Relaxed structures: In0.4375Ga0.5625As0.0625P0.9375/GaAs0.6875Sb0.3125 on GaAs(001)

Each layer is strained to the substrate's lattice, and an alloy is one quasirandom cell.

A superlattice of the two layers (As20Ga36In12P22Sb6), relaxed in r2SCAN:
96
Lattice="7.9917 0 0 0 7.9917 0 0 0 34.6788" pbc="T T T"
Ga 3.988 4.019 0.604
In 4.015 7.974 0.596
Ga 7.989 4.018 0.68
In 7.961 7.974 0.653
P 2.028 3.998 1.935
P 5.951 4.079 1.985
P 2.013 0.019 2.102
P 5.966 7.904 2.188
In 5.96 2.051 3.548
Ga 5.921 5.94 3.481
In 2.072 5.956 3.526
In 2.034 2.057 3.564
As 7.88 5.886 4.91
P 7.989 2.106 5.039
P 4.115 5.976 5.024
P 4.003 1.996 5.149
Ga 4.032 4.019 6.394
Ga 7.955 3.993 6.413
Ga 4.044 7.949 6.419
In 7.963 7.991 6.419
P 2.001 4.092 7.652
P 5.988 3.991 7.761
P 2.103 7.884 7.785
P 5.903 0.004 7.893
In 2.02 2.042 9.146
Ga 5.97 2.048 9.146
Ga 2.016 5.936 9.118
Ga 5.978 5.944 9.127
P 7.988 5.908 10.418
P 7.877 2.086 10.533
P 4 5.885 10.453
P 4.11 2.103 10.57
Ga 4.038 4.03 11.911
Ga 7.943 4.037 11.878
In 4.032 7.957 11.917
In 7.945 7.953 11.922
P 1.991 3.996 13.13
P 5.994 4.105 13.302
P 1.996 0.014 13.37
P 5.984 7.883 13.504
In 5.996 2.049 14.825
In 1.994 2.085 14.787
In 2.03 5.921 14.756
Ga 5.954 5.942 14.824
P 3.979 2.044 16.342
P 4.065 5.938 16.262
As 7.92 5.946 16.277
P 0.017 2.049 16.356
Ga 3.943 7.971 17.532
Ga 0.059 0.031 17.583
Ga 4.009 4.008 17.683
Ga 7.979 3.972 17.738
As 2.016 7.971 19.023
As 2.013 4.01 19.111
Sb 5.981 7.99 19.112
As 5.979 3.99 19.155
Ga 2.011 1.966 20.468
Ga 2.01 6.02 20.511
Ga 5.981 2.072 20.632
Ga 5.985 5.911 20.637
As 0.046 1.99 21.947
As 3.949 1.99 21.973
As 0.039 6.001 21.968
As 3.96 6 22.014
Ga 0.098 3.991 23.339
Ga 0.01 0.005 23.399
Ga 3.988 0.025 23.438
Ga 3.891 3.972 23.38
As 6.015 0.036 24.845
As 1.981 0.02 24.852
As 1.976 3.97 24.853
Sb 6.009 3.98 24.872
Ga 1.995 5.982 26.212
Ga 1.931 2.003 26.309
Ga 5.991 6.114 26.325
Ga 6.096 1.9 26.422
As 0.054 1.989 27.881
Sb 3.973 1.979 27.899
Sb 0.038 6.013 27.879
Sb 3.952 6.007 27.895
Ga 0.118 0.097 29.407
Ga 0.004 3.912 29.402
Ga 3.855 0 29.526
Ga 3.998 3.989 29.51
Sb 6.016 0.015 30.931
As 1.971 3.969 30.875
As 6.024 3.971 30.867
As 1.951 0.029 31.011
Ga 1.96 5.941 32.33
Ga 1.981 2.056 32.405
Ga 6 2.115 32.425
Ga 6.024 5.87 32.384
As 3.981 5.888 33.724
As 3.998 2.108 33.793
As 7.979 2.112 33.844
As 0.008 5.882 33.801
